Relaxed structures from a DFT study of an N vacancy near the interface of Si3N4 on Si(001)

They can include metastable forms and reference structures, such as a clean host or a free molecule. Learned potentials proposed many of the starting structures, and made any amorphous part.

A reaction's end (H19N71Si163, charge +2), relaxed in r2SCAN:
253
Lattice="11.5491 0 0 0 11.5491 0 0.5542 0.4135 28.1478" pbc="T T T"
N 6.814 3.546 -0.002
N 11.361 5.02 0.092
Si 6.575 8.965 0.065
N 6.539 10.654 0.092
H 0.108 5.959 0.331
N 4.141 0.23 0.548
N 4.037 3.908 0.506
Si 9.7 0.451 0.76
Si 9.905 4.533 1.016
Si 9.728 8.46 0.971
Si 2.463 3.454 1.173
Si 5.648 3.793 1.25
Si 2.536 11.515 1.232
Si 2.814 7.728 1.321
Si 5.632 11.425 1.397
Si 5.212 7.835 1.546
Si 9.959 2.342 2.22
Si 2.12 5.671 2.349
Si 9.759 6.387 2.383
Si 5.885 5.814 2.521
Si 9.635 10.207 2.467
Si 5.992 1.907 2.589
Si 2.161 9.637 2.572
Si 2.251 1.788 2.713
Si 5.714 9.689 2.918
Si 8.033 2.151 3.733
Si 0.178 6.056 3.704
Si 0.188 2.138 3.796
Si 7.868 6.054 3.784
Si 0.097 9.888 3.764
Si 3.961 5.774 3.892
Si 7.825 9.853 3.94
Si 4.136 1.929 4.056
Si 3.838 9.738 4.215
Si 0.174 4.106 5.109
Si 7.924 4.076 5.117
Si 0.159 7.93 5.139
Si 0.158 0.219 5.201
Si 7.89 0.264 5.23
Si 7.846 7.896 5.241
Si 4.038 3.927 5.301
Si 3.943 7.706 5.317
Si 3.998 0.121 5.494
Si 9.821 4.06 6.517
Si 9.803 0.177 6.606
Si 2.054 4.032 6.561
Si 6.013 4.032 6.559
Si 5.923 7.844 6.598
Si 2.013 7.851 6.611
Si 9.802 7.865 6.552
Si 2.007 0.202 6.691
Si 6.006 0.186 6.684
Si 9.804 2.152 7.914
Si 9.804 5.953 7.932
Si 5.971 2.148 7.978
Si 2.031 2.155 7.984
Si 2.045 5.935 7.955
Si 5.962 5.935 7.955
Si 2.058 9.768 7.976
Si 5.962 9.758 7.976
Si 9.798 9.769 7.954
Si 4.001 2.158 9.291
Si 7.903 2.154 9.314
Si 11.678 2.154 9.345
Si 11.702 5.936 9.333
Si 4.001 5.961 9.281
Si 7.881 5.954 9.309
Si 7.875 9.743 9.339
Si 4.009 9.778 9.306
Si 11.707 9.747 9.352
Si 4.006 0.191 10.592
Si 7.883 0.188 10.599
Si 11.704 0.18 10.621
Si 3.992 4.074 10.675
Si 7.875 4.072 10.709
Si 11.705 4.064 10.736
Si 4.005 7.849 10.696
Si 7.866 7.824 10.738
Si 11.715 7.819 10.744
Si 5.941 0.226 11.915
Si 2.09 0.212 11.951
Si 5.91 4.091 12.035
Si 9.79 11.678 11.964
Si 2.101 4.085 12.087
Si 9.789 4.076 12.089
Si 2.107 7.835 12.115
Si 5.911 7.834 12.094
Si 9.787 7.791 12.109
Si 2.125 2.111 13.346
Si 5.876 2.131 13.301
Si 9.793 2.064 13.265
Si 2.064 9.862 13.319
Si 5.975 9.875 13.272
Si 9.794 9.768 13.355
Si 2.125 5.932 13.592
Si 5.877 5.918 13.551
Si 9.793 5.923 13.591
Si 7.841 2.012 14.527
Si 11.71 2.04 14.597
Si 4.038 10.022 14.554
Si 7.861 9.743 14.675
Si 11.71 9.798 14.714
Si 4.013 2.195 14.767
Si 7.802 5.849 14.918
Si 11.753 5.939 14.985
Si 4.015 5.936 15.093
Si 7.849 11.717 15.935
Si 4.12 8.223 15.957
Si 11.646 11.745 16.027
Si 4.013 0.285 16.1
Si 7.843 3.737 16.07
Si 11.67 3.81 16.104
Si 7.782 7.869 16.144
Si 11.85 7.995 16.24
Si 3.962 3.815 16.535
H 9.621 9.806 17.157
Si 9.686 0.677 17.296
Si 9.751 3.141 17.294
Si 9.757 8.314 17.298
Si 2.01 0.272 17.387
Si 5.912 8.517 17.441
Si 2.37 8.705 17.385
Si 6.01 11.671 17.374
Si 6.128 3.2 17.61
Si 1.779 3.35 17.714
N 6.062 10.112 18.187
N 2.156 10.286 18.259
N 6.216 1.522 18.475
N 1.669 1.682 18.502
N 2.772 7.473 18.572
N 5.661 7.344 18.71
H 6.389 6.639 18.772
N 9.725 3.959 18.913
N 6.576 4.304 18.945
N 1.278 4.565 18.942
H 11.575 7.286 18.94
H 6.833 10.079 18.866
N 3.958 5.095 19.431
Si 4.186 6.835 19.377
Si 9.973 11.148 19.401
N 11.197 9.902 19.456
Si 1.354 7.436 19.563
Si 9.883 8.704 19.603
Si 8.148 4.055 19.697
Si 11.277 4.251 19.744
Si 1.311 10.211 19.79
H 4.064 2.244 20.03
Si 0.816 1.397 20.057
Si 5.29 4.273 20.141
N 8.803 10.066 20.124
Si 6.347 1.593 20.214
Si 2.398 4.983 20.238
N 10.727 0.829 20.274
H 10.108 1.609 20.465
N 4.833 2.577 20.621
N 1.701 8.816 20.586
N 7.602 2.658 20.692
N 0.453 2.94 20.653
N 1.723 6.419 20.835
H 4.077 10.053 20.827
N 1.731 11.62 20.818
N 9.338 7.741 20.975
H 6.23 8.612 20.981
N 8.328 5.04 21.117
N 4.209 7.161 21.164
N 10.906 5.061 21.266
N 5.918 0.482 21.479
Si 2.657 7.786 21.518
H 6.559 5.519 21.604
Si 8.419 9.193 21.585
N 5.718 4.945 21.657
Si 9.565 6.14 21.683
N 6.696 9.145 21.715
N 3.028 4.482 21.807
N 4.039 10.158 21.845
Si 11.122 3.46 22.003
Si 8.191 3.586 22.042
Si 4.661 1.518 22.216
Si 4.324 5.739 22.211
Si 2.824 11.387 22.205
Si 5.738 10.449 22.273
N 9.676 2.737 22.356
H 11.633 8.621 22.42
H 11.04 11.572 22.774
N 11.336 7.873 23.04
Si 2.077 4.053 23.107
N 2.464 8.015 23.124
N 0.689 3.134 23.223
N 9.021 9.52 23.217
N 9.289 6.393 23.42
N 8.19 0.919 23.837
N 5.305 1.959 23.779
N 7.946 3.803 23.756
Si 9.845 8.056 23.832
N 2.175 10.808 23.784
N 10.915 11.538 23.787
Si 9.056 2.397 23.92
N 4.317 5.97 23.931
Si 1.149 7.349 23.89
N 6.047 10.767 23.973
N 1.512 5.638 24.053
Si 9.245 11.069 24.163
H 4.484 7.878 24.259
Si 2.702 9.187 24.338
Si 6.549 0.837 24.416
N 3.014 3.615 24.421
Si 8.417 5.321 24.514
H 0.805 5.191 24.711
N 4.328 8.77 24.72
Si 0.838 11.512 24.736
Si 11.927 2.716 24.853
Si 3.028 5.28 24.937
N 7.089 6.303 24.929
Si 4.383 2.776 25.043
N 10.235 2.513 25.085
Si 5.569 5.622 25.062
N 1.418 8.307 25.314
Si 5.576 9.738 25.302
N 1.284 1.475 25.498
N 10.111 8.379 25.547
N 5.155 4.132 25.778
N 8.824 10.835 25.834
N 11.948 4.104 25.879
N 9.125 4.886 26.043
N 6.551 1.001 26.145
N 11.977 10.645 26.098
N 3.887 1.713 26.285
Si 10.302 3.723 26.28
N 6.995 8.841 26.276
Si 11.686 8.979 26.254
Si 8.836 9.226 26.354
Si 6.806 7.088 26.486
N 4.729 10.575 26.49
N 2.815 5.423 26.611
N 5.242 6.486 26.603
Si 2.283 1.704 26.94
Si 5.016 0.626 26.983
H 4.057 10.02 27.006
Si 7.993 11.944 27.006
Si 4.468 5.064 27.147
Si 1.396 4.57 27.193
H 10.338 3.236 27.652
Si 8.58 5.08 27.719
N 7.828 6.598 27.722
Si 11.997 11.049 27.788
N 9.026 1.347 27.857
N 2.058 3.175 27.919
H 2.996 8.331 28.034
N 11.606 9.228 28.005
N 2.022 11.876 27.982
H 7.701 2.99 28.079
H 8.419 7.32 28.121
N 8.854 9.023 28.06

A reaction's end (H19N71Si163, charge +2), relaxed in r2SCAN:
253
Lattice="11.5491 0 0 0 11.5491 0 0.5542 0.4135 28.1478" pbc="T T T"
N 6.878 3.544 0.037
Si 6.565 8.955 0.017
N 6.558 10.646 0.099
N 11.43 5.026 0.15
H 0.121 5.999 0.299
N 4.154 0.219 0.549
N 4.054 3.883 0.47
Si 9.712 0.456 0.764
Si 9.728 8.491 0.936
Si 9.928 4.571 0.99
Si 2.493 3.433 1.143
Si 5.654 3.791 1.22
Si 2.547 11.522 1.212
Si 2.817 7.723 1.32
Si 5.644 11.415 1.382
Si 5.217 7.839 1.531
Si 9.958 2.364 2.226
Si 2.138 5.662 2.351
Si 9.772 6.416 2.39
Si 5.884 5.814 2.506
Si 9.638 10.201 2.489
Si 5.998 1.909 2.58
Si 2.16 9.634 2.571
Si 2.268 1.794 2.718
Si 5.715 9.679 2.918
Si 8.035 2.159 3.733
Si 0.192 6.051 3.697
Si 0.201 2.142 3.788
Si 7.873 6.059 3.77
Si 0.098 9.886 3.764
Si 3.974 5.773 3.894
Si 7.818 9.862 3.946
Si 4.151 1.928 4.056
Si 3.837 9.747 4.21
Si 0.179 4.11 5.119
Si 7.928 4.085 5.12
Si 0.165 7.928 5.149
Si 0.162 0.225 5.204
Si 7.896 0.273 5.236
Si 7.85 7.896 5.245
Si 4.047 3.927 5.309
Si 3.957 7.703 5.321
Si 4.006 0.119 5.503
Si 9.827 4.06 6.521
Si 9.807 0.181 6.608
Si 2.064 4.032 6.569
Si 6.024 4.034 6.565
Si 5.932 7.85 6.605
Si 2.021 7.859 6.613
Si 9.805 7.867 6.554
Si 2.011 0.207 6.692
Si 6.013 0.187 6.69
Si 9.809 2.152 7.924
Si 9.808 5.954 7.939
Si 5.976 2.147 7.984
Si 2.038 2.155 7.993
Si 2.056 5.938 7.962
Si 5.964 5.934 7.964
Si 2.067 9.777 7.982
Si 5.971 9.762 7.985
Si 9.805 9.775 7.959
Si 4.01 2.16 9.297
Si 7.908 2.154 9.321
Si 11.707 5.942 9.338
Si 4.009 5.965 9.289
Si 7.888 5.956 9.316
Si 7.884 9.743 9.346
Si 4.017 9.777 9.311
Si 11.683 2.155 9.351
Si 11.71 9.749 9.357
Si 4.015 0.19 10.595
Si 7.888 0.187 10.607
Si 11.714 0.182 10.628
Si 3.998 4.074 10.68
Si 7.877 4.067 10.715
Si 11.713 4.065 10.74
Si 7.871 7.826 10.744
Si 4.013 7.852 10.702
Si 11.727 7.826 10.75
Si 5.945 0.225 11.925
Si 2.101 0.211 11.956
Si 5.916 4.092 12.045
Si 9.795 11.678 11.973
Si 2.109 4.087 12.091
Si 9.793 4.077 12.095
Si 2.119 7.832 12.125
Si 5.917 7.831 12.103
Si 9.796 7.789 12.116
Si 2.134 2.112 13.345
Si 5.878 2.128 13.31
Si 9.792 2.064 13.276
Si 2.076 9.862 13.323
Si 5.984 9.87 13.278
Si 9.803 9.768 13.357
Si 2.137 5.932 13.598
Si 5.883 5.916 13.562
Si 9.8 5.922 13.596
Si 7.836 2.015 14.552
Si 11.722 2.042 14.601
Si 4.048 10.02 14.573
Si 7.868 9.74 14.688
Si 11.721 9.794 14.718
Si 4.015 2.205 14.784
Si 7.809 5.843 14.932
Si 11.764 5.933 14.99
Si 4.023 5.919 15.111
Si 7.868 11.709 15.948
Si 4.142 8.206 15.958
Si 11.645 11.746 16.023
Si 4.027 0.289 16.107
Si 7.832 3.738 16.099
Si 11.681 3.809 16.107
Si 7.804 7.865 16.153
Si 11.866 7.994 16.237
Si 3.97 3.806 16.573
H 9.637 9.816 17.112
Si 9.704 0.689 17.317
Si 9.761 3.154 17.301
Si 9.779 8.332 17.308
Si 2.012 0.273 17.405
Si 2.4 8.694 17.395
Si 6.024 11.67 17.409
Si 5.921 8.49 17.466
Si 6.128 3.18 17.666
Si 1.777 3.34 17.74
N 6.065 10.094 18.182
N 2.162 10.276 18.238
N 6.257 1.514 18.469
N 1.627 1.673 18.488
N 2.789 7.446 18.55
N 5.661 7.303 18.706
H 6.377 6.583 18.766
N 9.739 3.962 18.902
N 1.272 4.554 18.935
H 11.601 7.305 18.906
H 6.746 10.064 18.95
N 6.547 4.263 18.99
N 3.957 5.047 19.434
Si 4.188 6.78 19.397
Si 10 11.181 19.447
N 11.222 9.934 19.451
Si 1.373 7.42 19.553
Si 9.914 8.736 19.61
Si 8.144 4.036 19.701
Si 11.282 4.247 19.76
Si 1.344 10.216 19.803
Si 0.856 1.406 20.107
N 8.83 10.087 20.133
Si 5.236 4.156 20.238
N 10.757 0.856 20.314
Si 6.354 1.612 20.251
Si 2.4 4.953 20.262
H 10.144 1.611 20.605
N 1.728 8.803 20.558
N 4.925 2.522 20.722
N 7.702 2.62 20.672
N 0.508 2.964 20.705
N 1.716 6.404 20.82
H 4.106 9.835 20.841
N 1.781 11.61 20.812
N 9.363 7.755 20.955
N 8.333 5.051 21.098
H 6.233 8.465 21.068
N 10.907 5.088 21.246
N 4.19 7.139 21.165
N 6.04 0.401 21.459
Si 2.64 7.762 21.535
H 6.507 5.601 21.555
Si 8.431 9.187 21.58
N 5.72 4.973 21.684
Si 9.564 6.15 21.661
N 6.727 9.074 21.717
N 3.033 4.502 21.821
N 4.092 10.052 21.838
Si 8.212 3.594 22.023
Si 4.725 1.452 22.119
Si 11.168 3.537 22.054
Si 4.289 5.713 22.225
Si 5.78 10.405 22.239
Si 2.961 11.364 22.169
H 2.648 2.06 22.271
N 9.719 2.786 22.369
H 11.619 8.763 22.486
H 11.051 11.598 22.755
Si 2.343 3.361 22.859
N 11.335 7.971 23.051
N 2.447 8.056 23.129
N 9.015 9.541 23.215
N 0.69 3.254 23.296
N 9.286 6.422 23.402
N 7.949 3.812 23.739
N 8.206 0.929 23.83
N 5.303 1.899 23.757
Si 9.843 8.08 23.821
N 2.226 10.858 23.772
N 10.934 11.546 23.768
Si 9.065 2.413 23.907
N 4.231 5.952 23.936
Si 1.126 7.437 23.937
N 6.083 10.734 23.956
Si 9.26 11.086 24.145
N 1.364 5.804 24.165
H 4.452 7.865 24.281
Si 2.72 9.238 24.318
Si 6.552 0.819 24.38
N 3.046 3.554 24.378
Si 8.387 5.342 24.476
H 0.598 5.29 24.585
N 4.327 8.767 24.735
Si 0.865 11.548 24.708
Si 2.842 5.232 24.792
Si 11.923 2.761 24.873
N 7.042 6.311 24.887
Si 4.43 2.766 25.013
Si 5.511 5.611 25.021
N 10.221 2.505 25.1
N 1.435 8.454 25.32
Si 5.58 9.736 25.278
N 1.3 1.508 25.49
N 10.118 8.395 25.547
N 5.236 4.092 25.757
N 8.834 10.839 25.83
N 11.902 4.063 25.982
N 9.106 4.92 26.015
N 6.567 0.983 26.133
N 11.927 10.733 26.095
Si 11.683 9.056 26.229
N 3.912 1.728 26.297
Si 10.253 3.723 26.274
N 6.994 8.834 26.286
Si 8.838 9.228 26.335
N 2.824 5.318 26.527
Si 6.771 7.065 26.451
N 4.758 10.57 26.496
N 5.216 6.462 26.594
Si 2.302 1.723 26.915
H 4.018 10.038 26.934
Si 5.03 0.628 26.962
Si 7.998 11.937 26.983
Si 4.462 5.004 27.069
Si 1.414 4.566 27.192
H 10.124 3.271 27.661
Si 8.588 5.109 27.685
N 7.79 6.602 27.713
Si 12.002 11.089 27.775
N 9.017 1.319 27.894
N 2.061 3.166 27.953
H 2.977 8.309 28.04
N 11.608 9.279 27.998
N 2.03 11.893 27.981
H 7.756 2.987 28.099
H 8.402 7.334 28.065
N 8.854 9.019 28.052

A reaction's end (H19N71Si163, charge +2), relaxed in r2SCAN:
253
Lattice="11.5491 0 0 0 11.5491 0 0.5542 0.4135 28.1478" pbc="T T T"
N 6.841 3.536 0.015
N 11.377 5.027 0.059
Si 6.562 8.955 0.066
N 6.52 10.646 0.079
H 0.12 5.971 0.279
N 4.03 3.915 0.464
N 4.144 0.194 0.563
Si 9.695 0.462 0.801
Si 9.912 4.558 0.988
Si 9.714 8.468 0.978
Si 2.47 3.471 1.172
Si 5.639 3.797 1.227
Si 2.809 7.73 1.326
Si 2.543 11.507 1.261
Si 5.642 11.418 1.411
Si 5.205 7.829 1.549
Si 9.96 2.369 2.223
Si 2.122 5.674 2.353
Si 9.768 6.393 2.377
Si 5.883 5.807 2.514
Si 9.629 10.207 2.484
Si 5.988 1.916 2.582
Si 2.158 9.63 2.59
Si 2.262 1.802 2.715
Si 5.723 9.679 2.925
Si 8.031 2.161 3.731
Si 0.18 6.056 3.707
Si 0.194 2.146 3.794
Si 7.872 6.05 3.775
Si 0.095 9.886 3.775
Si 3.966 5.772 3.894
Si 7.826 9.85 3.957
Si 4.143 1.929 4.062
Si 3.846 9.734 4.222
Si 0.18 4.108 5.114
Si 7.928 4.079 5.12
Si 0.163 7.927 5.147
Si 0.162 0.224 5.202
Si 7.893 0.27 5.231
Si 7.853 7.887 5.244
Si 4.046 3.927 5.306
Si 3.951 7.701 5.322
Si 4.005 0.12 5.498
Si 9.826 4.059 6.52
Si 9.807 0.179 6.607
Si 2.061 4.031 6.566
Si 6.02 4.032 6.563
Si 2.021 7.848 6.614
Si 5.932 7.838 6.602
Si 9.808 7.859 6.557
Si 2.013 0.202 6.692
Si 6.013 0.186 6.689
Si 9.812 2.151 7.919
Si 9.813 5.949 7.938
Si 5.979 2.148 7.982
Si 2.04 2.154 7.988
Si 2.055 5.933 7.96
Si 5.97 5.932 7.961
Si 2.067 9.767 7.977
Si 5.973 9.755 7.976
Si 9.806 9.768 7.954
Si 4.01 2.156 9.295
Si 7.911 2.151 9.319
Si 11.687 2.151 9.35
Si 7.889 5.949 9.314
Si 11.712 5.933 9.337
Si 4.01 5.958 9.285
Si 7.885 9.739 9.341
Si 4.02 9.775 9.306
Si 11.716 9.745 9.353
Si 4.02 0.186 10.594
Si 7.894 0.183 10.602
Si 11.718 0.175 10.625
Si 4.003 4.072 10.68
Si 7.885 4.068 10.715
Si 11.718 4.062 10.741
Si 4.018 7.847 10.697
Si 7.875 7.819 10.74
Si 11.728 7.817 10.745
Si 5.954 0.223 11.921
Si 2.106 0.204 11.953
Si 5.92 4.087 12.041
Si 9.802 11.671 11.965
Si 2.114 4.081 12.092
Si 9.801 4.072 12.092
Si 2.122 7.832 12.117
Si 5.921 7.831 12.099
Si 9.8 7.785 12.107
Si 2.147 2.104 13.346
Si 5.891 2.128 13.309
Si 9.81 2.058 13.264
Si 2.081 9.855 13.325
Si 5.984 9.871 13.277
Si 9.803 9.758 13.354
Si 2.145 5.932 13.595
Si 5.89 5.915 13.557
Si 9.807 5.921 13.593
Si 7.861 2.018 14.528
Si 11.732 2.024 14.589
Si 4.052 10.019 14.568
Si 7.871 9.74 14.677
Si 11.718 9.78 14.709
Si 4.03 2.191 14.777
Si 7.818 5.85 14.92
Si 11.771 5.929 14.982
Si 4.032 5.928 15.104
Si 7.859 11.718 15.927
Si 4.139 8.217 15.971
Si 11.653 11.725 16.017
Si 4.024 0.283 16.115
Si 7.875 3.744 16.073
Si 11.713 3.796 16.089
Si 7.784 7.869 16.151
Si 11.857 7.981 16.242
Si 3.999 3.807 16.549
H 9.636 9.801 17.154
Si 9.698 0.681 17.282
Si 9.8 3.147 17.28
Si 9.762 8.308 17.3
Si 2.378 8.684 17.388
Si 6.032 11.694 17.38
Si 2.008 11.797 17.385
Si 5.923 8.534 17.466
Si 6.171 3.212 17.619
Si 1.812 3.32 17.708
N 6.08 10.135 18.195
N 2.151 10.262 18.265
N 6.277 1.547 18.454
N 1.637 1.649 18.485
N 2.789 7.458 18.576
H 6.408 6.68 18.822
N 5.682 7.389 18.764
N 9.808 3.973 18.895
N 6.643 4.317 18.945
N 1.331 4.537 18.933
H 11.59 7.233 18.934
H 6.849 10.103 18.876
N 4.019 5.114 19.438
Si 4.203 6.848 19.405
Si 9.957 11.168 19.397
N 11.173 9.91 19.459
Si 1.37 7.373 19.556
Si 9.862 8.716 19.603
Si 8.221 4.057 19.67
Si 11.334 4.253 19.755
Si 1.285 10.16 19.773
Si 0.797 1.39 20.032
N 8.787 10.081 20.12
Si 6.39 1.677 20.198
Si 5.356 4.28 20.16
Si 2.462 4.927 20.224
N 10.704 0.864 20.264
H 10.084 1.646 20.445
N 7.779 2.624 20.642
N 1.672 8.769 20.587
N 5.026 2.672 20.671
N 0.545 2.936 20.677
N 1.754 6.354 20.829
H 4.074 10.29 20.812
N 1.664 11.582 20.818
H 6.207 8.714 20.936
N 9.335 7.762 20.983
N 8.397 5.051 21.085
N 4.183 7.167 21.204
N 10.966 5.066 21.277
N 5.948 0.547 21.49
Si 2.606 7.727 21.543
H 6.548 5.71 21.588
Si 8.396 9.216 21.584
N 5.784 5.045 21.657
Si 9.604 6.151 21.678
N 6.664 9.207 21.704
N 3.077 4.397 21.798
N 4.026 10.335 21.836
Si 11.255 3.492 22.045
Si 8.285 3.597 21.996
Si 4.821 1.773 22.128
Si 4.318 5.703 22.193
Si 2.656 11.302 22.201
Si 5.75 10.542 22.277
N 9.787 2.795 22.392
H 11.597 8.737 22.451
Si 2.511 3.108 22.724
H 11.036 11.619 22.784
N 11.321 7.972 23.055
N 2.436 8.065 23.136
N 0.849 3 23.222
N 8.989 9.538 23.224
N 9.297 6.412 23.417
N 7.966 3.801 23.709
N 8.221 0.924 23.818
N 5.394 1.964 23.786
Si 9.827 8.081 23.832
N 2.159 10.835 23.805
N 10.922 11.535 23.795
Si 9.073 2.409 23.896
N 4.216 5.85 23.907
Si 1.109 7.431 23.934
N 6.071 10.778 23.98
N 1.348 5.775 24.094
H 4.513 7.935 24.136
Si 9.247 11.07 24.166
Si 6.597 0.827 24.413
N 3.099 3.434 24.364
Si 2.714 9.2 24.365
Si 8.39 5.327 24.477
H 0.592 5.276 24.566
N 4.352 8.775 24.677
Si 11.894 2.698 24.838
Si 2.815 5.229 24.751
Si 0.823 11.538 24.761
H 2.46 2.796 24.873
N 7.037 6.302 24.871
Si 5.509 5.62 25.02
N 10.224 2.483 25.091
Si 4.59 2.738 25.116
N 1.421 8.429 25.338
Si 5.593 9.737 25.288
N 1.343 1.512 25.5
N 10.109 8.406 25.552
N 5.275 4.116 25.788
N 8.809 10.838 25.836
N 11.932 4.051 25.883
N 9.104 4.883 26.009
N 6.559 1.005 26.147
N 11.917 10.728 26.135
N 3.924 1.723 26.322
Si 10.28 3.718 26.268
N 6.982 8.836 26.262
Si 11.667 9.047 26.267
Si 6.761 7.077 26.44
Si 8.82 9.227 26.355
N 2.817 5.27 26.464
N 4.711 10.563 26.465
N 5.185 6.492 26.554
Si 5.035 0.593 27.005
Si 2.307 1.702 26.997
H 4.098 9.982 27.027
Si 7.998 11.943 27.016
Si 4.454 5.035 27.081
Si 1.392 4.547 27.162
H 10.26 3.24 27.643
Si 8.573 5.087 27.69
N 7.789 6.59 27.675
Si 11.984 11.079 27.834
N 9.026 1.331 27.883
N 2.045 3.17 27.945
H 2.985 8.333 28.04
N 11.592 9.262 28.018
N 2.031 11.868 28.005
H 7.741 2.983 28.117
H 8.37 7.319 28.077
N 8.838 9.013 28.062
